Relaxed surfaces of GaAl3Sb4 (Pmn21)

Miller indices refer to the conventional cell with roughly a = 8.7 Å, b = 7.5 Å, c = 7.1 Å. A slab's termination, or an adsorbate's site, needn't be the most stable one. Unless it was free, the lattice is the bulk crystal's, which may come from another functional.

A (010) slab (12 Al, 4 Ga and 16 Sb atoms), relaxed in r2SCAN+rVV10:
32
Lattice="7.1431 0 0 0 8.6616 0 0 0 26.8042" pbc="T T F"
Sb 0.784 0 6.862
Sb 0.808 4.331 6.906
Al 3.197 0 7.748
Ga 3.21 4.331 7.763
Al 0.16 2.154 8.319
Al 0.16 6.508 8.319
Sb 4.567 2.17 8.401
Sb 4.567 6.492 8.401
Sb 0.944 2.156 10.881
Al 3.62 2.164 10.934
Sb 0.944 6.506 10.881
Al 3.62 6.497 10.934
Ga 0.066 0 12.134
Al 0.065 4.331 12.139
Sb 4.548 0 12.164
Sb 4.533 4.331 12.177
Sb 0.961 0 14.627
Sb 0.977 4.331 14.64
Al 3.637 0 14.666
Ga 3.637 4.331 14.671
Al 0.048 2.166 15.87
Sb 4.516 2.175 15.923
Al 0.048 6.495 15.87
Sb 4.516 6.487 15.923
Sb 0.995 2.161 18.404
Sb 0.995 6.501 18.404
Al 3.731 2.177 18.485
Al 3.731 6.485 18.485
Ga 6.781 0 19.041
Al 6.769 4.331 19.057
Sb 4.379 0 19.898
Sb 4.355 4.331 19.942

A (010) slab (12 Al, 4 Ga and 16 Sb atoms), relaxed in r2SCAN+rVV10:
32
Lattice="7.1431 0 0 0 8.6616 0 0 0 26.7751" pbc="T T F"
Sb 0.793 2.158 6.867
Sb 0.793 6.504 6.867
Al 3.216 2.166 7.738
Al 3.216 6.496 7.738
Ga 0.181 0 8.302
Al 0.17 4.331 8.307
Sb 4.587 0 8.373
Sb 4.576 4.331 8.402
Sb 0.941 0 10.857
Al 3.615 0 10.898
Sb 0.947 4.331 10.872
Ga 3.604 4.331 10.919
Al 0.056 2.162 12.119
Sb 4.524 2.173 12.147
Al 0.056 6.499 12.119
Sb 4.524 6.489 12.147
Sb 0.952 2.158 14.628
Sb 0.952 6.504 14.628
Al 3.627 2.168 14.656
Al 3.627 6.493 14.656
Ga 0.032 0 15.856
Sb 4.519 0 15.903
Al 0.044 4.331 15.877
Sb 4.512 4.331 15.919
Sb 1.004 0 18.373
Sb 1.015 4.331 18.402
Al 3.742 0 18.468
Ga 3.753 4.331 18.473
Al 6.788 2.165 19.037
Al 6.788 6.497 19.037
Sb 4.364 2.173 19.908
Sb 4.364 6.488 19.908

A (100) slab (12 Al, 4 Ga and 16 Sb atoms), relaxed in r2SCAN+rVV10 with the first 16 atoms held:
32
Lattice="7.1431 0 0 0 7.4987 0 0 0 29.447" pbc="T T F"
Sb 0.9 1.237 11.471
Al 3.573 1.242 11.471
Sb 4.483 6.242 11.471
Ga 7.14 6.249 11.471
Al 0 2.498 13.633
Sb 4.471 2.494 13.645
Sb 0.899 5.004 13.627
Al 3.572 5 13.639
Ga 3.568 1.25 15.802
Sb 0.912 1.257 15.802
Al 0.001 6.257 15.802
Sb 4.471 6.262 15.802
Al 0 2.498 17.97
Sb 4.471 2.494 17.958
Sb 0.899 5.004 17.976
Al 3.572 5 17.964
Sb 0.854 1.387 6.918
Sb 4.404 6.129 6.912
Ga 3.29 0.853 7.677
Al 6.855 6.659 7.688
Al 0.027 2.43 9.236
Al 3.602 5.067 9.23
Sb 4.484 2.534 9.308
Sb 0.914 4.966 9.32
Sb 0.911 1.204 20.133
Sb 4.493 6.277 20.132
Al 3.601 1.308 20.204
Ga 0.023 6.181 20.197
Al 6.859 2.903 21.765
Al 3.296 4.579 21.762
Sb 4.414 2.346 22.531
Sb 0.844 5.148 22.506

A (110) slab (12 Al, 4 Ga and 16 Sb atoms), relaxed in r2SCAN+rVV10:
32
Lattice="7.1431 0 0 0 11.4566 0 0 0 24.6846" pbc="T T F"
Sb 4.47 10.73 6.912
Sb 0.893 8.008 7.443
Ga 6.886 10.318 7.771
Al 3.344 8.694 8.1
Sb 4.394 3.357 8.242
Sb 1.015 0.809 9.017
Al 3.739 0.859 8.952
Al 6.813 3.075 9.096
Al 0.088 7.403 9.919
Sb 4.544 7.31 10.002
Al 3.672 4.791 10.362
Sb 0.979 4.923 10.446
Al 0.088 -0.001 11.425
Sb 4.546 11.44 11.365
Sb 0.974 8.985 11.89
Ga 3.641 8.988 11.868
Ga 0.07 4.103 12.817
Sb 4.545 4.105 12.794
Al 3.66 1.635 13.26
Sb 0.974 1.65 13.32
Sb 4.551 8.167 14.238
Al 0.101 8.299 14.323
Sb 0.972 5.78 14.683
Al 3.659 5.687 14.766
Al 3.241 10.015 15.589
Al 0.168 0.775 15.733
Sb 4.586 0.825 15.668
Sb 0.823 9.733 16.443
Al 6.915 4.396 16.585
Ga 3.314 2.772 16.914
Sb 4.465 5.082 17.242
Sb 0.899 2.361 17.773

A (120) slab (18 Al, 6 Ga and 24 Sb atoms), relaxed in r2SCAN+rVV10:
48
Lattice="7.1431 0 0 0 18.8766 0 0 0 24.0532" pbc="T T F"
Sb 0.883 16.257 6.921
Sb 4.475 0.154 7.229
Sb 0.899 4.872 7.765
Al 3.308 16.749 7.758
Al 6.915 18.382 7.945
Sb 4.492 7.615 8.071
Al 3.349 5.319 8.596
Sb 0.853 12.325 8.568
Ga 6.923 6.991 8.782
Al 0.176 14.86 9.104
Sb 4.592 14.883 9.139
Ga 3.256 12.636 9.418
Al 3.673 0.941 9.653
Sb 0.984 1.023 9.737
Sb 4.559 3.449 10.016
Al 0.103 3.551 9.951
Al 3.665 8.388 10.493
Sb 0.974 8.499 10.579
Al 0.083 11.037 10.759
Sb 4.535 10.902 10.913
Sb 0.973 15.885 11.457
Al 3.663 15.894 11.466
Ga 0.089 18.382 11.739
Sb 4.56 18.394 11.742
Sb 0.988 4.457 12.311
Ga 3.661 4.469 12.314
Al 0.092 6.957 12.587
Sb 4.545 6.966 12.596
Sb 0.963 11.949 13.14
Al 3.654 11.814 13.295
Sb 4.546 14.352 13.475
Al 0.093 14.463 13.56
Sb 0.987 0.525 14.037
Al 3.675 0.424 14.102
Sb 4.555 2.952 14.316
Al 0.102 3.034 14.4
Ga 6.827 10.215 14.635
Sb 1.02 7.968 14.915
Al 3.747 7.991 14.949
Ga 3.351 15.86 15.271
Sb 4.424 10.526 15.485
Al 6.92 17.532 15.457
Sb 0.92 15.236 15.982
Al 3.343 4.469 16.108
Al 6.88 6.102 16.296
Sb 4.47 17.979 16.288
Sb 0.904 3.821 16.824
Sb 4.454 6.594 17.132

A (100) slab (24 Al, 8 Ga and 32 Sb atoms), relaxed in r2SCAN+rVV10:
64
Lattice="7.1431 0 0 0 14.9974 0 0 0 31.6216" pbc="T T F"
Sb 4.434 9.841 6.954
Sb 0.864 12.646 6.981
Al 6.859 10.425 7.736
Al 3.295 12.049 7.746
Sb 0.8 1.383 9.018
Sb 4.403 6.093 9.03
Sb 0.994 8.726 9.318
Al 3.72 8.67 9.259
Ga 0.158 13.813 9.277
Sb 4.577 13.757 9.314
Al 3.229 0.97 9.816
Ga 6.809 6.517 9.816
Al 0.068 2.409 11.358
Al 3.64 5.088 11.369
Sb 4.52 2.545 11.489
Sb 0.951 4.951 11.478
Al 0.061 10.011 11.506
Sb 4.522 9.97 11.473
Sb 0.951 12.523 11.477
Al 3.632 12.487 11.505
Sb 0.947 1.271 13.614
Ga 3.607 1.266 13.649
Sb 4.513 6.25 13.614
Ga 3.626 8.743 13.638
Al 0.045 6.237 13.654
Sb 0.967 8.74 13.662
Al 0.052 13.764 13.652
Sb 4.52 13.772 13.663
Al 0.044 2.495 15.796
Sb 4.515 2.501 15.803
Sb 0.946 5 15.831
Al 3.618 5.009 15.792
Al 0.047 9.988 15.83
Sb 4.518 9.998 15.791
Sb 0.943 12.496 15.819
Al 3.615 12.503 15.825
Sb 0.948 1.225 17.959
Al 3.624 1.234 17.97
Ga 0.055 6.255 17.983
Sb 4.539 6.257 17.96
Sb 0.941 8.747 18.007
Al 3.617 8.76 17.967
Ga 0.035 13.731 17.973
Sb 4.519 13.726 18.008
Al 0.06 2.51 20.116
Sb 4.523 2.475 20.145
Sb 0.95 5.028 20.149
Al 3.632 4.987 20.115
Sb 4.522 10.046 20.143
Sb 0.948 12.453 20.133
Al 0.069 9.909 20.252
Al 3.639 12.588 20.263
Ga 3.237 8.48 21.806
Al 6.8 14.027 21.806
Sb 1.006 1.24 22.307
Ga 3.729 1.185 22.344
Sb 4.565 6.271 22.304
Al 0.148 6.328 22.362
Sb 0.832 8.904 22.592
Sb 4.372 13.614 22.604
Al 6.867 2.948 23.876
Al 3.287 4.572 23.886
Sb 4.436 2.351 24.64
Sb 0.863 5.157 24.668
